Relaxed crystal structures

ThMg4As4 (R-3m), relaxed in r2SCAN+rVV10:
{"group": "R-3m", "cell": {"a": 4.231, "c": 39.25}, "sites": [["Th", "3a", 0, 0, 0], ["Mg", "6c", 0, 0, 0.4141], ["Mg", "6c", 0, 0, 0.1909], ["As", "6c", 0, 0, 0.2909], ["As", "6c", 0, 0, 0.1207]]}

LiCdGa3As4 (P-43m), relaxed in r2SCAN+rVV10:
{"group": "P-43m", "cell": {"a": 5.83}, "sites": [["Cd", "1a", 0, 0, 0], ["Li", "1b", 0.5, 0.5, 0.5], ["Ga", "3c", 0, 0.5, 0.5], ["As", "4e", 0.2546, 0.2546, 0.2546]]}

LiMgIn3As4 (P-4m2), relaxed in r2SCAN+rVV10:
{"group": "P-4m2", "cell": {"a": 4.318, "c": 12.192}, "sites": [["Mg", "1a", 0, 0, 0], ["Li", "1b", 0.5, 0.5, 0], ["In", "2f", 0.5, 0.5, 0.2522], ["In", "1d", 0, 0, 0.5], ["As", "2g", 0, 0.5, 0.1223], ["As", "2g", 0, 0.5, 0.624]]}

LiCdIn3As4 (P-4m2), relaxed in r2SCAN+rVV10:
{"group": "P-4m2", "cell": {"a": 4.317, "c": 12.338}, "sites": [["Cd", "1a", 0, 0, 0], ["Li", "1b", 0.5, 0.5, 0], ["In", "2f", 0.5, 0.5, 0.2549], ["In", "1d", 0, 0, 0.5], ["As", "2g", 0, 0.5, 0.1275], ["As", "2g", 0, 0.5, 0.6228]]}

Li2Zn2InGa5As8 (Pmm2), relaxed in r2SCAN+rVV10:
{"group": "Pmm2", "cell": {"a": 4.067, "b": 4.07, "c": 23.1}, "sites": [["Zn", "1a", 0, 0, 0], ["Li", "1d", 0.5, 0.5, 0.0056], ["As", "1b", 0, 0.5, 0.0667], ["Zn", "1d", 0.5, 0.5, 0.1333], ["Li", "1a", 0, 0, 0.1287], ["As", "1c", 0.5, 0, 0.1947], ["In", "1a", 0, 0, 0.2663], ["As", "1b", 0, 0.5, 0.3363], ["Ga", "1d", 0.5, 0.5, 0.3958], ["As", "1c", 0.5, 0, 0.4559], ["Ga", "1a", 0, 0, 0.5161], ["As", "1b", 0, 0.5, 0.5761], ["Ga", "1d", 0.5, 0.5, 0.6362], ["As", "1c", 0.5, 0, 0.6962], ["Ga", "1a", 0, 0, 0.7564], ["As", "1b", 0, 0.5, 0.8164], ["Ga", "1d", 0.5, 0.5, 0.8762], ["As", "1c", 0.5, 0, 0.9379]]}

Li2Zn2InGa5As8 (Pmm2), relaxed in PBEsol:
{"group": "Pmm2", "cell": {"a": 4.074, "b": 4.074, "c": 23.135}, "sites": [["Zn", "1a", 0, 0, 0], ["Li", "1d", 0.5, 0.5, 0.0054], ["As", "1b", 0, 0.5, 0.0664], ["Zn", "1d", 0.5, 0.5, 0.1327], ["Li", "1a", 0, 0, 0.1282], ["As", "1c", 0.5, 0, 0.194], ["In", "1a", 0, 0, 0.2655], ["As", "1b", 0, 0.5, 0.3354], ["Ga", "1d", 0.5, 0.5, 0.395], ["As", "1c", 0.5, 0, 0.4553], ["Ga", "1a", 0, 0, 0.5155], ["As", "1b", 0, 0.5, 0.5757], ["Ga", "1d", 0.5, 0.5, 0.6358], ["As", "1c", 0.5, 0, 0.696], ["Ga", "1a", 0, 0, 0.7562], ["As", "1b", 0, 0.5, 0.8164], ["Ga", "1d", 0.5, 0.5, 0.8762], ["As", "1c", 0.5, 0, 0.9381]]}

LiY3ZnAs4 (R3m), relaxed in r2SCAN+rVV10:
{"group": "R3m", "cell": {"a": 4.121, "c": 40.305}, "sites": [["Y", "3a", 0, 0, 0], ["Y", "3a", 0, 0, 0.4164], ["Y", "3a", 0, 0, 0.5836], ["Zn", "3a", 0, 0, 0.1845], ["Li", "3a", 0, 0, 0.81], ["As", "3a", 0, 0, 0.291], ["As", "3a", 0, 0, 0.7074], ["As", "3a", 0, 0, 0.1233], ["As", "3a", 0, 0, 0.8742]]}

LiY3MgAs4 (R3m), relaxed in r2SCAN+rVV10:
{"group": "R3m", "cell": {"a": 4.163, "c": 40.897}, "sites": [["Y", "3a", 0, 0, 0], ["Y", "3a", 0, 0, 0.4147], ["Y", "3a", 0, 0, 0.5854], ["Mg", "3a", 0, 0, 0.1842], ["Li", "3a", 0, 0, 0.8069], ["As", "3a", 0, 0, 0.2916], ["As", "3a", 0, 0, 0.7062], ["As", "3a", 0, 0, 0.1206], ["As", "3a", 0, 0, 0.8764]]}

BaY2Be2As4 (R-3m), relaxed in r2SCAN+rVV10:
{"group": "R-3m", "cell": {"a": 4.08, "c": 42.616}, "sites": [["Ba", "3a", 0, 0, 0], ["Y", "6c", 0, 0, 0.4208], ["Be", "6c", 0, 0, 0.1865], ["As", "6c", 0, 0, 0.2811], ["As", "6c", 0, 0, 0.1328]]}

Li2CdZnGa6As8 (Pmm2), relaxed in r2SCAN+rVV10:
{"group": "Pmm2", "cell": {"a": 4.069, "b": 4.075, "c": 22.988}, "sites": [["Zn", "1a", 0, 0, 0.0007], ["Li", "1d", 0.5, 0.5, 0.0063], ["As", "1b", 0, 0.5, 0.0667], ["Cd", "1d", 0.5, 0.5, 0.1421], ["Li", "1a", 0, 0, 0.1349], ["As", "1c", 0.5, 0, 0.2129], ["Ga", "1a", 0, 0, 0.2737], ["As", "1b", 0, 0.5, 0.3338], ["Ga", "1d", 0.5, 0.5, 0.3942], ["As", "1c", 0.5, 0, 0.4544], ["Ga", "1a", 0, 0, 0.5148], ["As", "1b", 0, 0.5, 0.5751], ["Ga", "1d", 0.5, 0.5, 0.6354], ["As", "1c", 0.5, 0, 0.6957], ["Ga", "1a", 0, 0, 0.756], ["As", "1b", 0, 0.5, 0.8163], ["Ga", "1d", 0.5, 0.5, 0.8763], ["As", "1c", 0.5, 0, 0.9383]]}

LiY3MgAs4 (P2/m), relaxed in r2SCAN+rVV10:
{"group": "P2/m", "cell": {"a": 7.214, "b": 4.164, "c": 13.814, "beta": 99.81}, "sites": [["Y", "1a", 0, 0, 0], ["Y", "1e", 0.5, 0.5, 0], ["Y", "2m", 0.4115, 0, 0.2438], ["Y", "2n", 0.9146, 0.5, 0.2446], ["As", "2m", 0.7068, 0, 0.1221], ["As", "2n", 0.2062, 0.5, 0.1219], ["As", "2m", 0.1218, 0, 0.3682], ["As", "2n", 0.6171, 0.5, 0.3654], ["Mg", "2m", 0.8045, 0, 0.4366], ["Li", "2n", 0.3137, 0.5, 0.4323]]}

LiY3MgAs4 (R3m), relaxed in r2SCAN+rVV10:
{"group": "R3m", "cell": {"a": 4.162, "c": 81.62}, "sites": [["Y", "3a", 0, 0, 0.3537], ["Y", "3a", 0, 0, 0.6464], ["Y", "3a", 0, 0, 0.061], ["Y", "3a", 0, 0, 0.9393], ["Y", "3a", 0, 0, 0.7686], ["Y", "3a", 0, 0, 0.232], ["As", "3a", 0, 0, -0.0002], ["As", "3a", 0, 0, 0.7071], ["As", "3a", 0, 0, 0.2925], ["As", "3a", 0, 0, 0.4144], ["As", "3a", 0, 0, 0.5851], ["As", "3a", 0, 0, 0.1216], ["As", "3a", 0, 0, 0.8774], ["As", "3a", 0, 0, 0.4994], ["Li", "3a", 0, 0, 0.4648], ["Mg", "3a", 0, 0, 0.1537], ["Li", "3a", 0, 0, 0.8429], ["Mg", "3a", 0, 0, 0.5314]]}
